Relaxed surfaces of ScTiO3 (R-3)

Miller indices refer to the conventional cell with roughly a = 5.2 Å, c = 14.3 Å. A slab's termination, or an adsorbate's site, needn't be the most stable one. Unless it was free, the lattice is the bulk crystal's, which may come from another functional.

A (01-12) slab with CO added as an adsorbate (1 C, 49 O, 16 Sc and 16 Ti atoms), relaxed in r2SCAN+U with the first 24 atoms held:
82
Lattice="10.5625 0 0 0 11.1059 0 0 0 21.0966" pbc="T T F"
O 0.855 3.214 6.294
O 6.128 3.207 6.282
O 1.756 6.073 6.269
O 0.909 8.824 6.337
O 6.112 8.761 6.294
O 1.869 0.531 6.381
O 7.139 0.491 6.374
O 7.125 6.043 6.363
Sc 2.531 4.193 6.622
Ti 5.46 1.454 6.745
Sc 7.824 4.139 6.687
Ti 0.15 6.951 6.716
Ti 5.465 6.988 6.723
Sc 7.823 9.697 6.669
Sc 2.557 9.754 6.655
Ti 0.167 1.443 6.758
O 4.263 5.469 7.23
O 9.012 2.613 7.34
O 3.72 2.655 7.294
O 9.529 5.403 7.271
O 9.031 8.135 7.264
O 4.311 11.002 7.26
O 9.578 10.991 7.257
O 3.689 8.13 7.367
Ti 7.946 1.04 8.105
Ti 2.704 1.092 8.076
Sc 5.233 3.868 8.138
Ti 2.647 6.637 8.095
Ti 7.976 6.557 8.121
Sc 0.008 9.404 8.106
Sc 10.546 3.893 8.157
Sc 5.263 9.422 8.174
O 6.049 1.847 8.617
O 0.821 1.904 8.569
O 7.131 4.59 8.596
O 1.922 4.672 8.573
O 0.799 7.385 8.603
O 6.091 7.377 8.569
O 1.897 10.144 8.575
O 7.197 10.118 8.644
O 3.432 0.878 9.826
O 8.626 0.897 9.98
O 4.415 3.738 10.038
O 9.699 3.75 10.023
O 8.637 6.433 10.037
O 4.497 9.221 10.017
O 9.646 9.253 9.967
O 3.385 6.475 10.062
Sc 10.54 1.726 10.393
Sc 5.314 7.193 10.422
Ti 2.617 10.125 10.4
Sc 5.166 1.56 10.478
Ti 7.835 4.472 10.539
Sc 0.022 7.332 10.53
Ti 8.033 9.957 10.505
Ti 2.56 4.484 10.56
O 1.023 0.158 11.059
O 6.949 8.531 11.185
O 6.328 0.074 11.31
O 1.55 3.032 11.322
O 6.771 2.982 11.322
O 1.571 8.55 11.344
O 6.249 5.605 11.354
O 1.064 5.724 11.359
Ti 4.971 4.032 11.818
Ti 5.148 9.652 11.838
Sc 8.006 1.373 11.932
Ti 10.386 4.166 11.888
Sc 8.061 6.906 12.001
Sc 2.759 7.009 11.958
O 8.768 10.594 12.143
O 3.518 10.676 12.123
O 9.683 2.275 12.227
Ti 0.11 9.86 12.25
O 4.334 2.371 12.284
O 8.786 5.024 12.33
O 3.543 5.077 12.301
O 4.511 7.889 12.299
O 9.671 7.9 12.295
Sc 2.339 1.139 12.409
C 0.979 10.801 13.753
O 1.619 0.566 14.366

A (01-12) slab with CO added as an adsorbate (1 C, 49 O, 16 Sc and 16 Ti atoms), relaxed in r2SCAN+U with the first 24 atoms held:
82
Lattice="10.5625 0 0 0 11.1059 0 0 0 21.0966" pbc="T T F"
O 0.855 3.214 6.294
O 6.128 3.207 6.282
O 1.756 6.073 6.269
O 0.909 8.824 6.337
O 6.112 8.761 6.294
O 1.869 0.531 6.381
O 7.139 0.491 6.374
O 7.125 6.043 6.363
Sc 2.531 4.193 6.622
Ti 5.46 1.454 6.745
Sc 7.824 4.139 6.687
Ti 0.15 6.951 6.716
Ti 5.465 6.988 6.723
Sc 7.823 9.697 6.669
Sc 2.557 9.754 6.655
Ti 0.167 1.443 6.758
O 4.263 5.469 7.23
O 9.012 2.613 7.34
O 3.72 2.655 7.294
O 9.529 5.403 7.271
O 9.031 8.135 7.264
O 4.311 11.002 7.26
O 9.578 10.991 7.257
O 3.689 8.13 7.367
Ti 7.96 1.042 8.093
Ti 2.694 1.069 8.106
Sc 5.224 3.883 8.149
Ti 2.649 6.63 8.084
Ti 7.97 6.558 8.105
Sc 0.026 9.415 8.12
Sc 10.555 3.886 8.162
Sc 5.249 9.413 8.164
O 1.923 4.679 8.549
O 6.069 1.839 8.592
O 0.819 1.886 8.581
O 7.141 4.591 8.587
O 0.801 7.393 8.593
O 6.083 7.381 8.568
O 7.189 10.112 8.632
O 1.894 10.178 8.574
O 3.356 0.906 9.996
O 8.633 0.872 9.974
O 4.455 3.713 10.017
O 9.71 3.73 10.015
O 8.651 6.428 10.012
O 4.448 9.24 9.997
O 9.65 9.268 10.015
O 3.374 6.457 10.058
Sc 5.229 1.679 10.435
Sc 10.55 1.693 10.423
Sc 5.28 7.209 10.418
Ti 7.851 4.446 10.514
Sc 0.02 7.262 10.477
Ti 7.97 9.961 10.467
Ti 2.592 10.083 10.494
Ti 2.612 4.517 10.553
O 0.994 0.133 11.17
O 6.927 8.528 11.151
O 6.295 0.086 11.252
O 1.559 3.03 11.301
O 6.832 2.957 11.26
O 6.264 5.644 11.336
O 1.031 5.725 11.336
O 1.565 8.565 11.282
Ti 5.112 9.686 11.825
Sc 7.99 1.364 11.916
Ti 5.026 4.115 11.905
Ti 10.391 4.149 11.874
Sc 8.03 6.878 11.954
Sc 2.748 6.955 11.996
Sc 2.639 1.305 12.108
Ti 10.471 9.705 12.11
O 9.657 2.27 12.223
O 8.67 10.555 12.152
O 4.352 2.344 12.281
O 8.785 5.023 12.31
O 4.478 7.902 12.27
O 9.676 7.852 12.292
O 3.523 10.647 12.274
O 3.459 5.123 12.368
C 0.778 10.666 13.69
O 1.416 0.499 14.032

A (01-12) slab with CO added as an adsorbate (1 C, 49 O, 16 Sc and 16 Ti atoms), relaxed in r2SCAN+U with the first 24 atoms held:
82
Lattice="10.5625 0 0 0 11.1059 0 0 0 21.0966" pbc="T T F"
O 0.855 3.214 6.294
O 6.128 3.207 6.282
O 1.756 6.073 6.269
O 0.909 8.824 6.337
O 6.112 8.761 6.294
O 1.869 0.531 6.381
O 7.139 0.491 6.374
O 7.125 6.043 6.363
Sc 2.531 4.193 6.622
Ti 5.46 1.454 6.745
Sc 7.824 4.139 6.687
Ti 0.15 6.951 6.716
Ti 5.465 6.988 6.723
Sc 7.823 9.697 6.669
Sc 2.557 9.754 6.655
Ti 0.167 1.443 6.758
O 4.263 5.469 7.23
O 9.012 2.613 7.34
O 3.72 2.655 7.294
O 9.529 5.403 7.271
O 9.031 8.135 7.264
O 4.311 11.002 7.26
O 9.578 10.991 7.257
O 3.689 8.13 7.367
Ti 7.941 1.034 8.098
Ti 2.698 1.068 8.09
Sc 10.557 3.879 8.142
Ti 2.647 6.647 8.068
Ti 7.974 6.561 8.111
Sc 0.018 9.41 8.137
Sc 5.259 9.429 8.144
Sc 5.244 3.876 8.159
O 1.92 4.694 8.526
O 6.046 1.848 8.608
O 0.815 1.868 8.564
O 0.81 7.377 8.591
O 6.071 7.388 8.59
O 7.154 10.111 8.575
O 1.876 10.19 8.616
O 7.177 4.595 8.659
O 3.384 0.864 9.91
O 8.631 0.847 9.988
O 9.623 3.686 9.952
O 4.461 3.764 10.015
O 8.667 6.432 10.006
O 3.384 6.526 10.045
O 4.447 9.316 10.035
O 9.726 9.254 10.022
Sc 0.004 1.673 10.399
Sc 5.327 7.195 10.45
Sc 5.14 1.692 10.489
Ti 2.629 4.555 10.471
Sc 0.024 7.215 10.472
Ti 7.881 9.993 10.499
Ti 2.6 10.219 10.549
Ti 8.048 4.413 10.553
O 1.552 3.035 11.029
O 6.896 3.019 11.244
O 6.242 0.091 11.327
O 6.391 5.69 11.331
O 6.838 8.53 11.285
O 1.602 8.643 11.294
O 1.07 0.222 11.411
O 1.09 5.721 11.365
Ti 4.984 9.731 11.786
Sc 8.011 1.328 11.92
Ti 5.148 4.194 11.866
Ti 10.407 9.729 11.874
Sc 8.061 6.903 11.981
Sc 2.727 6.961 11.966
O 9.678 2.257 12.168
O 8.817 4.991 12.18
O 4.335 2.387 12.251
Ti 0.171 3.966 12.281
O 3.589 5.147 12.28
O 9.715 7.845 12.256
O 4.448 7.989 12.291
O 8.787 10.573 12.291
O 3.572 10.751 12.288
Sc 2.492 1.702 12.405
C 1.174 3.166 13.774
O 1.848 2.328 14.387

A (01-12) slab with CO added as an adsorbate (1 C, 49 O, 16 Sc and 16 Ti atoms, net moment 2 μB), relaxed in r2SCAN+U with the first 24 atoms held:
82
Lattice="10.5625 0 0 0 11.1059 0 0 0 21.0966" pbc="T T F"
O 0.855 3.214 6.294
O 6.128 3.207 6.282
O 1.756 6.073 6.269
O 0.909 8.824 6.337
O 6.112 8.761 6.294
O 1.869 0.531 6.381
O 7.139 0.491 6.374
O 7.125 6.043 6.363
Sc 2.531 4.193 6.622
Ti 5.46 1.454 6.745
Sc 7.824 4.139 6.687
Ti 0.15 6.951 6.716
Ti 5.465 6.988 6.723
Sc 7.823 9.697 6.669
Sc 2.557 9.754 6.655
Ti 0.167 1.443 6.758
O 4.263 5.469 7.23
O 9.012 2.613 7.34
O 3.72 2.655 7.294
O 9.529 5.403 7.271
O 9.031 8.135 7.264
O 4.311 11.002 7.26
O 9.578 10.991 7.257
O 3.689 8.13 7.367
Ti 7.946 1.031 8.097
Ti 2.693 1.069 8.109
Ti 2.65 6.635 8.076
Ti 7.979 6.563 8.107
Sc 0.007 9.418 8.139
Sc 5.277 9.425 8.124
Sc 5.227 3.873 8.157
Sc 10.55 3.883 8.154
O 6.049 1.848 8.606
O 0.819 1.886 8.585
O 7.141 4.593 8.6
O 1.928 4.671 8.555
O 0.812 7.381 8.589
O 6.085 7.384 8.573
O 7.165 10.109 8.565
O 1.898 10.177 8.578
O 3.352 0.886 9.993
O 8.619 0.887 9.988
O 4.438 3.726 10.038
O 9.729 3.746 10.017
O 8.655 6.462 10.019
O 4.444 9.264 9.993
O 9.765 9.287 10.04
O 3.396 6.468 10.05
Sc 10.532 1.691 10.424
Sc 5.332 7.145 10.415
Sc 5.204 1.678 10.476
Ti 2.609 4.499 10.522
Ti 7.881 4.456 10.533
Sc 0.009 7.323 10.468
Ti 7.947 10.017 10.502
Ti 2.565 10.076 10.473
O 1.021 0.132 11.157
O 6.249 0.062 11.297
O 1.569 3.033 11.311
O 6.817 3 11.327
O 1.064 5.739 11.344
O 6.829 8.533 11.27
O 1.622 8.567 11.275
O 6.343 5.68 11.36
Ti 5.054 9.653 11.72
Ti 5.102 4.133 11.912
Ti 10.402 4.168 11.878
Sc 8.013 1.318 11.963
Sc 2.742 6.933 11.951
Sc 8.046 6.927 11.973
Sc 2.634 1.348 12.128
Ti 10.476 9.735 12.125
O 9.659 2.293 12.216
O 3.605 10.614 12.227
O 4.33 2.279 12.272
O 3.544 5.084 12.33
O 8.815 5.058 12.316
O 4.475 7.929 12.251
O 9.707 7.879 12.309
O 8.757 10.597 12.288
C 0.857 10.662 13.692
O 1.546 0.5 13.974

A (01-12) slab with CO added as an adsorbate (1 C, 49 O, 16 Sc and 16 Ti atoms), relaxed in r2SCAN+U with the first 24 atoms held:
82
Lattice="10.5625 0 0 0 11.1059 0 0 0 21.0966" pbc="T T F"
O 0.855 3.214 6.294
O 6.128 3.207 6.282
O 1.756 6.073 6.269
O 0.909 8.824 6.337
O 6.112 8.761 6.294
O 1.869 0.531 6.381
O 7.139 0.491 6.374
O 7.125 6.043 6.363
Sc 2.531 4.193 6.622
Ti 5.46 1.454 6.745
Sc 7.824 4.139 6.687
Ti 0.15 6.951 6.716
Ti 5.465 6.988 6.723
Sc 7.823 9.697 6.669
Sc 2.557 9.754 6.655
Ti 0.167 1.443 6.758
O 4.263 5.469 7.23
O 9.012 2.613 7.34
O 3.72 2.655 7.294
O 9.529 5.403 7.271
O 9.031 8.135 7.264
O 4.311 11.002 7.26
O 9.578 10.991 7.257
O 3.689 8.13 7.367
Ti 7.962 1.037 8.101
Ti 2.7 1.079 8.102
Sc 5.223 3.882 8.149
Ti 2.648 6.633 8.08
Ti 7.971 6.564 8.101
Sc 0.004 9.401 8.119
Sc 10.548 3.875 8.164
Sc 5.259 9.419 8.177
O 1.917 4.674 8.545
O 0.817 1.87 8.585
O 6.08 1.853 8.586
O 7.139 4.594 8.589
O 0.805 7.391 8.588
O 6.085 7.385 8.564
O 7.192 10.116 8.634
O 1.889 10.173 8.606
O 3.382 0.941 9.965
O 8.629 0.874 9.988
O 4.445 3.727 10.021
O 9.713 3.702 10.019
O 8.667 6.41 9.986
O 3.37 6.457 10.049
O 4.453 9.232 10.01
O 9.649 9.257 10.001
Sc 10.552 1.668 10.44
Sc 5.28 7.212 10.411
Sc 5.263 1.69 10.45
Ti 2.612 4.506 10.516
Ti 7.872 4.47 10.491
Sc 0.028 7.249 10.49
Ti 7.992 9.958 10.494
Ti 2.547 10.06 10.47
O 6.923 8.53 11.155
O 1.004 0.131 11.251
O 6.301 0.08 11.27
O 1.565 3.018 11.261
O 6.836 2.986 11.304
O 6.309 5.676 11.312
O 1.545 8.475 11.303
O 1.046 5.683 11.353
Ti 5.12 9.679 11.825
Sc 2.704 1.35 11.945
Sc 8.003 1.361 11.942
Ti 10.397 4.148 11.867
Ti 5.097 4.151 11.888
Sc 8.018 6.863 11.941
Sc 2.754 6.95 11.981
O 4.381 2.272 12.249
O 9.672 2.267 12.243
Ti 10.501 9.663 12.16
O 3.448 10.584 12.188
O 8.68 10.553 12.171
O 8.779 4.998 12.299
O 3.517 5.054 12.326
O 9.654 7.814 12.258
O 4.489 7.883 12.275
C 0.535 9.931 14.094
O 0.843 10.099 15.198

A (01-12) slab (48 O, 16 Sc and 16 Ti atoms), relaxed in r2SCAN+U with the first 24 atoms held:
80
Lattice="10.5625 0 0 0 11.1059 0 0 0 21.0966" pbc="T T F"
O 0.855 3.214 6.294
O 6.128 3.207 6.282
O 1.756 6.073 6.269
O 0.909 8.824 6.337
O 6.112 8.761 6.294
O 1.869 0.531 6.381
O 7.139 0.491 6.374
O 7.125 6.043 6.363
Sc 2.531 4.193 6.622
Ti 5.46 1.454 6.745
Sc 7.824 4.139 6.687
Ti 0.15 6.951 6.716
Ti 5.465 6.988 6.723
Sc 7.823 9.697 6.669
Sc 2.557 9.754 6.655
Ti 0.167 1.443 6.758
O 4.263 5.469 7.23
O 9.012 2.613 7.34
O 3.72 2.655 7.294
O 9.529 5.403 7.271
O 9.031 8.135 7.264
O 4.311 11.002 7.26
O 9.578 10.991 7.257
O 3.689 8.13 7.367
Ti 7.958 1.026 8.099
Ti 2.704 1.078 8.103
Ti 2.652 6.637 8.073
Ti 7.964 6.566 8.099
Sc 0.001 9.404 8.124
Sc 5.225 3.882 8.151
Sc 10.546 3.877 8.155
Sc 5.262 9.423 8.175
O 1.918 4.672 8.545
O 0.817 1.867 8.589
O 6.078 1.854 8.59
O 7.139 4.592 8.589
O 0.814 7.381 8.585
O 6.075 7.383 8.575
O 7.169 10.118 8.576
O 1.898 10.178 8.62
O 3.4 0.948 9.973
O 8.628 0.866 10.007
O 4.445 3.733 10.027
O 9.717 3.704 10.016
O 8.648 6.412 9.994
O 3.372 6.47 10.047
O 4.464 9.249 10.03
O 9.729 9.246 10.004
Sc 10.538 1.695 10.439
Sc 5.292 7.233 10.431
Sc 5.292 1.701 10.464
Ti 2.609 4.518 10.504
Ti 7.872 4.461 10.501
Sc -0.001 7.246 10.465
Ti 7.887 9.996 10.511
Ti 2.571 10.071 10.482
O 6.867 8.511 11.247
O 6.275 0.091 11.338
O 1.011 0.159 11.301
O 1.562 3.031 11.257
O 6.854 2.984 11.302
O 1.036 5.691 11.343
O 6.302 5.673 11.331
O 1.529 8.51 11.337
Sc 2.723 1.391 11.92
Ti 5.095 4.173 11.888
Ti 10.39 4.166 11.867
Ti 5.084 9.672 11.871
Ti 10.401 9.707 11.859
Sc 8.02 1.332 11.97
Sc 2.732 6.944 11.955
Sc 8.013 6.886 11.956
O 9.672 2.285 12.249
O 3.417 10.611 12.224
O 4.394 2.299 12.265
O 8.781 5.015 12.312
O 3.499 5.055 12.328
O 9.652 7.835 12.253
O 4.439 7.896 12.309
O 8.787 10.576 12.312

A (01-12) slab with H2O added as an adsorbate (2 H, 49 O, 16 Sc and 16 Ti atoms), relaxed in r2SCAN+U with the first 24 atoms held:
83
Lattice="10.5625 0 0 0 11.1059 0 0 0 21.0966" pbc="T T F"
O 0.855 3.214 6.294
O 6.128 3.207 6.282
O 1.756 6.073 6.269
O 0.909 8.824 6.337
O 6.112 8.761 6.294
O 1.869 0.531 6.381
O 7.139 0.491 6.374
O 7.125 6.043 6.363
Sc 2.531 4.193 6.622
Ti 5.46 1.454 6.745
Sc 7.824 4.139 6.687
Ti 0.15 6.951 6.716
Ti 5.465 6.988 6.723
Sc 7.823 9.697 6.669
Sc 2.557 9.754 6.655
Ti 0.167 1.443 6.758
O 4.263 5.469 7.23
O 9.012 2.613 7.34
O 3.72 2.655 7.294
O 9.529 5.403 7.271
O 9.031 8.135 7.264
O 4.311 11.002 7.26
O 9.578 10.991 7.257
O 3.689 8.13 7.367
Ti 7.968 1.02 8.105
Ti 2.694 1.08 8.099
Ti 2.657 6.646 8.076
Ti 7.974 6.577 8.099
Sc 0.005 9.407 8.128
Sc 5.215 3.881 8.157
Sc 10.537 3.871 8.182
Sc 5.26 9.418 8.176
O 1.912 4.677 8.517
O 0.808 1.851 8.584
O 6.071 1.858 8.594
O 7.139 4.584 8.629
O 0.823 7.391 8.578
O 6.078 7.38 8.573
O 7.165 10.117 8.575
O 1.907 10.182 8.625
O 8.619 0.854 10.009
O 3.413 0.965 9.972
O 9.764 3.698 10.043
O 4.4 3.799 10.047
O 8.654 6.464 9.964
O 4.477 9.245 10.039
O 9.737 9.252 10.003
O 3.418 6.501 10.066
Ti 2.58 4.556 10.43
Sc 5.322 7.225 10.438
Sc 10.555 7.227 10.447
Sc 5.33 1.63 10.454
Sc 10.538 1.722 10.45
Ti 7.909 4.441 10.489
Ti 7.89 9.979 10.509
Ti 2.587 10.088 10.484
O 1.556 2.95 11.178
O 1.114 5.708 11.231
O 6.272 0.053 11.344
O 1.022 0.155 11.321
O 6.821 2.881 11.296
O 1.533 8.532 11.329
O 6.875 8.489 11.257
O 6.264 5.637 11.398
Sc 2.697 1.411 11.899
Ti 5.179 4.063 11.888
Sc 8.038 6.871 11.947
Sc 2.706 7.007 11.919
Ti 5.082 9.645 11.89
Ti 10.403 9.709 11.859
Sc 8.028 1.312 11.977
Ti 10.534 4.074 12.07
O 8.786 4.979 12.166
O 9.673 7.816 12.245
O 3.441 10.637 12.22
O 9.666 2.247 12.32
O 4.408 2.349 12.297
O 4.445 7.878 12.323
O 8.778 10.538 12.315
O 3.389 5.012 12.468
H 2.738 4.581 13.076
O 1.102 4.205 13.674
H 0.885 3.678 14.447

A (01-12) slab with H2O added as an adsorbate (2 H, 49 O, 16 Sc and 16 Ti atoms), relaxed in r2SCAN+U with the first 24 atoms held:
83
Lattice="10.5625 0 0 0 11.1059 0 0 0 21.0966" pbc="T T F"
O 0.855 3.214 6.294
O 6.128 3.207 6.282
O 1.756 6.073 6.269
O 0.909 8.824 6.337
O 6.112 8.761 6.294
O 1.869 0.531 6.381
O 7.139 0.491 6.374
O 7.125 6.043 6.363
Sc 2.531 4.193 6.622
Ti 5.46 1.454 6.745
Sc 7.824 4.139 6.687
Ti 0.15 6.951 6.716
Ti 5.465 6.988 6.723
Sc 7.823 9.697 6.669
Sc 2.557 9.754 6.655
Ti 0.167 1.443 6.758
O 4.263 5.469 7.23
O 9.012 2.613 7.34
O 3.72 2.655 7.294
O 9.529 5.403 7.271
O 9.031 8.135 7.264
O 4.311 11.002 7.26
O 9.578 10.991 7.257
O 3.689 8.13 7.367
Ti 7.958 1.023 8.1
Ti 2.706 1.08 8.094
Ti 2.652 6.639 8.072
Ti 7.962 6.568 8.1
Sc 10.555 9.401 8.134
Sc 5.224 3.882 8.151
Sc 10.546 3.877 8.157
Sc 5.265 9.422 8.18
O 1.919 4.673 8.543
O 0.822 1.868 8.586
O 6.08 1.853 8.59
O 7.136 4.592 8.591
O 0.812 7.38 8.579
O 6.07 7.383 8.579
O 7.173 10.112 8.58
O 1.9 10.18 8.607
O 3.428 0.919 9.974
O 8.617 0.865 10.014
O 4.447 3.722 10.03
O 9.709 3.703 10.013
O 8.643 6.419 9.994
O 3.378 6.464 10.048
O 4.46 9.254 10.038
O 9.749 9.261 10.026
Sc 10.532 1.68 10.433
Sc 5.29 7.234 10.438
Ti 2.556 10.071 10.444
Sc 5.318 1.701 10.469
Ti 2.613 4.529 10.497
Ti 7.867 4.461 10.501
Sc 10.558 7.261 10.458
Ti 7.921 9.987 10.521
O 1.027 0.168 11.241
O 1.564 3.033 11.241
O 6.859 2.977 11.313
O 1.033 5.689 11.335
O 6.296 5.67 11.336
O 1.544 8.494 11.27
O 6.862 8.515 11.262
O 6.277 0.087 11.375
Sc 2.715 1.406 11.866
Ti 5.092 4.169 11.891
Ti 10.39 4.168 11.855
Ti 5.084 9.674 11.878
Sc 8.034 1.322 11.98
Sc 2.721 6.94 11.96
Sc 8.017 6.882 11.957
Ti 10.455 9.669 11.979
O 4.392 2.287 12.26
O 9.683 2.283 12.253
O 8.774 5.004 12.309
O 3.497 5.051 12.329
O 9.665 7.805 12.276
O 4.427 7.901 12.316
O 3.356 10.574 12.288
O 8.83 10.57 12.32
H 2.186 10.045 13.268
O 1.329 9.716 13.706
H 1.172 10.244 14.493

A (01-12) slab with H2O added as an adsorbate (2 H, 49 O, 16 Sc and 16 Ti atoms), relaxed in r2SCAN+U with the first 24 atoms held:
83
Lattice="10.5625 0 0 0 11.1059 0 0 0 21.0966" pbc="T T F"
O 0.855 3.214 6.294
O 6.128 3.207 6.282
O 1.756 6.073 6.269
O 0.909 8.824 6.337
O 6.112 8.761 6.294
O 1.869 0.531 6.381
O 7.139 0.491 6.374
O 7.125 6.043 6.363
Sc 2.531 4.193 6.622
Ti 5.46 1.454 6.745
Sc 7.824 4.139 6.687
Ti 0.15 6.951 6.716
Ti 5.465 6.988 6.723
Sc 7.823 9.697 6.669
Sc 2.557 9.754 6.655
Ti 0.167 1.443 6.758
O 4.263 5.469 7.23
O 9.012 2.613 7.34
O 3.72 2.655 7.294
O 9.529 5.403 7.271
O 9.031 8.135 7.264
O 4.311 11.002 7.26
O 9.578 10.991 7.257
O 3.689 8.13 7.367
Ti 7.947 1.031 8.099
Ti 2.716 1.075 8.112
Ti 2.653 6.636 8.074
Ti 7.965 6.571 8.096
Sc 0.006 9.408 8.121
Sc 5.22 3.874 8.155
Sc 10.544 3.876 8.157
Sc 5.26 9.424 8.175
O 1.915 4.67 8.542
O 0.823 1.871 8.577
O 6.064 1.851 8.603
O 7.138 4.596 8.597
O 0.814 7.382 8.583
O 6.078 7.382 8.574
O 7.172 10.12 8.579
O 1.902 10.17 8.613
O 3.374 0.941 9.967
O 8.639 0.876 10.007
O 4.453 3.728 10.033
O 9.686 3.658 10.026
O 8.662 6.411 9.987
O 3.372 6.468 10.048
O 4.475 9.252 10.03
O 9.732 9.252 10.007
Sc 0.008 1.688 10.403
Sc 5.291 7.234 10.43
Sc 5.223 1.686 10.483
Ti 2.618 4.498 10.504
Ti 7.844 4.467 10.494
Sc 0.004 7.262 10.46
Ti 7.892 9.993 10.509
Ti 2.577 10.103 10.48
O 1.553 3.033 11.208
O 6.874 8.511 11.247
O 6.282 0.097 11.346
O 1.01 0.152 11.256
O 6.849 2.977 11.338
O 1.034 5.692 11.334
O 6.299 5.676 11.329
O 1.53 8.515 11.34
Ti 10.396 4.193 11.836
Sc 8.016 1.328 11.934
Ti 5.089 4.162 11.902
Sc 8.015 6.883 11.941
Sc 2.736 6.952 11.949
Ti 5.087 9.674 11.87
Ti 10.413 9.705 11.867
Sc 2.652 1.386 12.102
O 3.426 10.617 12.226
O 9.741 2.247 12.325
O 4.36 2.296 12.285
O 8.778 4.997 12.303
O 3.498 5.06 12.329
O 9.652 7.834 12.256
O 4.442 7.898 12.309
O 8.796 10.583 12.308
H 0.271 1.801 13.231
O 1.16 1.536 13.731
H 1.221 2.076 14.521

A (01-12) slab with H2O added as an adsorbate (2 H, 49 O, 16 Sc and 16 Ti atoms), relaxed in r2SCAN+U with the first 24 atoms held:
83
Lattice="10.5625 0 0 0 11.1059 0 0 0 21.0966" pbc="T T F"
O 0.855 3.214 6.294
O 6.128 3.207 6.282
O 1.756 6.073 6.269
O 0.909 8.824 6.337
O 6.112 8.761 6.294
O 1.869 0.531 6.381
O 7.139 0.491 6.374
O 7.125 6.043 6.363
Sc 2.531 4.193 6.622
Ti 5.46 1.454 6.745
Sc 7.824 4.139 6.687
Ti 0.15 6.951 6.716
Ti 5.465 6.988 6.723
Sc 7.823 9.697 6.669
Sc 2.557 9.754 6.655
Ti 0.167 1.443 6.758
O 4.263 5.469 7.23
O 9.012 2.613 7.34
O 3.72 2.655 7.294
O 9.529 5.403 7.271
O 9.031 8.135 7.264
O 4.311 11.002 7.26
O 9.578 10.991 7.257
O 3.689 8.13 7.367
Ti 7.961 1.027 8.097
Ti 2.707 1.08 8.098
Sc 5.23 3.89 8.146
Ti 2.645 6.639 8.077
Ti 7.967 6.565 8.108
Sc 10.56 9.393 8.124
Sc 10.545 3.879 8.155
Sc 5.259 9.418 8.177
O 1.921 4.672 8.547
O 0.824 1.865 8.59
O 6.081 1.856 8.586
O 7.137 4.59 8.582
O 0.806 7.376 8.599
O 6.076 7.391 8.568
O 7.165 10.119 8.576
O 1.898 10.179 8.62
O 3.411 0.929 9.977
O 8.646 0.869 10.002
O 4.448 3.73 10.029
O 9.735 3.704 10.019
O 8.632 6.406 9.987
O 3.379 6.466 10.043
O 4.426 9.21 10.044
O 9.742 9.241 10.01
Sc 10.552 1.697 10.442
Sc 5.306 7.236 10.417
Sc 5.302 1.729 10.453
Ti 2.613 4.518 10.503
Ti 7.892 4.5 10.499
Sc 10.5 7.224 10.483
Ti 7.91 9.989 10.503
Ti 2.542 10.065 10.468
O 6.857 8.54 11.212
O 6.302 0.117 11.323
O 1.025 0.153 11.311
O 1.579 3.022 11.27
O 6.867 3.001 11.294
O 1.043 5.696 11.347
O 6.306 5.675 11.289
O 1.531 8.517 11.359
Ti 5.112 9.747 11.83
Sc 2.739 1.38 11.91
Ti 5.111 4.179 11.89
Ti 10.395 4.168 11.871
Sc 2.735 6.938 11.937
Ti 10.398 9.694 11.874
Sc 8.032 1.35 11.957
Sc 7.942 6.896 12.132
O 3.452 10.568 12.236
O 4.405 2.292 12.266
O 9.687 2.286 12.252
O 8.801 5.038 12.313
O 3.509 5.052 12.325
O 9.625 7.835 12.271
O 8.793 10.587 12.311
O 4.485 7.84 12.366
H 5.573 7.376 13.255
O 6.458 7.079 13.753
H 6.528 7.588 14.564

A (01-12) slab (48 O, 16 Sc and 16 Ti atoms), relaxed in r2SCAN+U with the first 24 atoms held:
80
Lattice="10.5625 0 0 0 11.1059 0 0 0 21.0966" pbc="T T F"
O 0.855 3.214 6.294
O 6.128 3.207 6.282
O 1.756 6.073 6.269
O 0.909 8.824 6.337
O 6.112 8.761 6.294
O 1.869 0.531 6.381
O 7.139 0.491 6.374
O 7.125 6.043 6.363
Sc 2.531 4.193 6.622
Ti 5.46 1.454 6.745
Sc 7.824 4.139 6.687
Ti 0.15 6.951 6.716
Ti 5.465 6.988 6.723
Sc 7.823 9.697 6.669
Sc 2.557 9.754 6.655
Ti 0.167 1.443 6.758
O 4.263 5.469 7.23
O 9.012 2.613 7.34
O 3.72 2.655 7.294
O 9.529 5.403 7.271
O 9.031 8.135 7.264
O 4.311 11.002 7.26
O 9.578 10.991 7.257
O 3.689 8.13 7.367
Ti 7.955 1.027 8.098
Ti 2.711 1.071 8.106
Ti 2.649 6.636 8.075
Ti 7.969 6.583 8.098
Sc 0.001 9.403 8.126
Sc 5.211 3.876 8.154
Sc 10.549 3.88 8.158
Sc 5.263 9.422 8.177
O 1.92 4.667 8.542
O 0.823 1.859 8.583
O 6.076 1.854 8.592
O 7.138 4.592 8.615
O 0.814 7.382 8.586
O 6.07 7.384 8.573
O 7.172 10.122 8.578
O 1.897 10.175 8.62
O 3.398 0.929 9.973
O 8.635 0.89 10.012
O 4.446 3.729 10.027
O 9.738 3.698 10.017
O 8.666 6.465 9.964
O 4.456 9.248 10.027
O 9.734 9.261 10.009
O 3.343 6.462 10.056
Sc 0.004 1.685 10.418
Sc 5.267 7.23 10.426
Sc 5.292 1.693 10.477
Ti 2.605 4.495 10.511
Ti 7.842 4.489 10.478
Sc 0 7.243 10.468
Ti 7.891 10.001 10.515
Ti 2.565 10.058 10.482
O 1.578 2.991 11.219
O 6.853 8.526 11.233
O 1.006 0.147 11.302
O 6.285 0.085 11.348
O 6.813 2.932 11.347
O 6.279 5.687 11.306
O 1.526 8.496 11.347
O 0.992 5.646 11.356
Sc 2.719 1.372 11.925
Ti 10.367 4.118 11.857
Ti 5.105 4.154 11.89
Sc 7.995 6.906 11.925
Ti 5.084 9.671 11.866
Ti 10.397 9.7 11.87
Sc 8.018 1.357 11.952
Sc 2.728 6.924 11.971
O 8.687 5.017 12.224
O 3.412 10.589 12.228
O 4.373 2.286 12.27
O 9.707 2.326 12.285
O 3.498 5.042 12.328
O 9.644 7.832 12.256
O 4.425 7.888 12.304
O 8.793 10.594 12.312
